Relaxed structures: Ir2O2F3

The outermost plane of F on both faces of a (001) film of Ir2O2F3 was replaced by Cl or Br. The film has 28 atoms in its cell. They relaxed, at the in-plane lattice that an earlier step gave it.

A (001) film of Ir2O2F3, about 11 Å thick (on the ordered crystal's own axes), relaxed in PBEsol:
28
Lattice="4.653 0 0 -2.3265 6.234 0 0 0 23.3873" pbc="T T F"
F -0.016 5.054 6.219
O 0.35 2.548 6.93
Ir 1.219 4.125 7.317
F 2.022 6.057 7.517
Ir 3.645 1.718 7.862
O 2.702 3.375 8.315
F 1.964 0.863 8.733
F 0.396 4.535 9.286
O -0.493 1.925 9.79
Ir -1.218 3.736 10.111
F -2.028 5.588 10.287
Ir 1.126 1.201 10.563
O 1.864 2.973 10.994
F 2.728 0.351 11.454
F -0.401 4.107 11.934
O 0.463 1.485 12.393
Ir 1.201 3.257 12.824
F 2.028 5.104 13.1
Ir 3.544 0.722 13.277
O 2.819 2.533 13.597
F -0.396 6.157 14.101
F 0.363 3.595 14.654
O -0.376 1.083 15.073
Ir 3.335 2.741 15.525
F 2.631 4.635 15.871
Ir 1.107 0.333 16.07
O 1.977 1.91 16.457
F 0.016 5.638 17.168

A (001) film of Ir2O2F3, about 11 Å thick (on the ordered crystal's own axes), with Cl for the outermost F, spin-polarized, relaxed in PBEsol:
28
Lattice="4.653 0 0 -2.3265 6.234 0 0 0 23.96" pbc="T T F"
Cl -0.022 5.36 6.121
O 0.325 2.598 7.179
Ir 1.233 4.176 7.544
F 2.079 6.071 7.908
Ir 3.662 1.738 8.148
O 2.712 3.383 8.594
F 1.984 0.868 9.027
F 0.375 4.547 9.583
O -0.471 1.955 10.058
Ir -1.215 3.743 10.403
F -2.019 5.588 10.601
Ir 1.127 1.205 10.848
O 1.888 2.956 11.289
F 2.727 0.354 11.728
F -0.4 4.104 12.232
O 0.439 1.502 12.671
Ir 1.2 3.253 13.112
F 2.019 5.104 13.359
Ir 3.542 0.715 13.557
O 2.797 2.503 13.902
F -0.375 6.145 14.377
F 0.343 3.59 14.933
O -0.386 1.075 15.366
Ir 3.317 2.72 15.812
F 2.574 4.621 16.052
Ir 1.094 0.282 16.416
O 2.002 1.86 16.781
Cl 0.022 5.332 17.839

A (001) film of Ir2O2F3, about 11 Å thick (on the ordered crystal's own axes), with Br for the outermost F, spin-polarized, relaxed in PBEsol:
28
Lattice="4.653 0 0 -2.3265 6.234 0 0 0 23.96" pbc="T T F"
Br 0.025 5.652 6.087
O 0.29 2.649 7.154
Ir 1.23 4.202 7.563
F 2.123 6.069 7.995
Ir 3.665 1.726 8.138
O 2.706 3.374 8.586
F 2.001 0.853 9.042
F 0.372 4.555 9.589
O -0.45 1.969 10.036
Ir -1.217 3.74 10.399
F -2.019 5.583 10.623
Ir 1.13 1.203 10.851
O 1.896 2.948 11.291
F 2.727 0.355 11.734
F -0.4 4.103 12.226
O 0.43 1.51 12.669
Ir 1.196 3.255 13.109
F 2.019 5.109 13.337
Ir 3.543 0.718 13.561
O 2.776 2.489 13.924
F -0.372 6.137 14.371
F 0.325 3.605 14.918
O -0.38 1.084 15.374
Ir 3.314 2.732 15.822
F 2.53 4.623 15.965
Ir 1.096 0.256 16.397
O 2.036 1.81 16.806
Br -0.025 5.04 17.873
